Relaxed point defects in SrGdPt2 (Pmmn)

Each is one defect in a periodic cell, named by the atoms that it adds and removes. Nearby atoms may have rearranged, and its site needn't be the most stable one. Unless it was free, the lattice is the bulk crystal's, which may come from another functional.

One interstitial H atom (Gd4HPt8Sr4), relaxed in r2SCAN with the lattice free:
17
Lattice="8.0133 -0.0004 -0.0006 12.0197 4.4337 0.0015 -0.0007 0.0059 11.24" pbc="T T T"
Sr 8.961 1.093 1.249
Sr 4.954 1.083 1.364
Pt 10.962 3.304 2.148
Pt 14.972 3.304 2.148
Pt 6.959 1.097 3.899
Pt 10.962 1.096 3.898
Gd 8.961 3.306 4.401
Gd 12.967 3.327 4.392
Gd 6.958 1.108 6.725
Gd 10.964 1.108 6.725
Pt 12.967 3.333 7.215
Pt 16.975 3.37 7.255
Pt 4.954 1.044 8.992
Pt 8.961 1.116 8.962
Sr 10.964 3.341 9.89
Sr 14.97 3.339 9.89
H 12.967 1.97 10.37
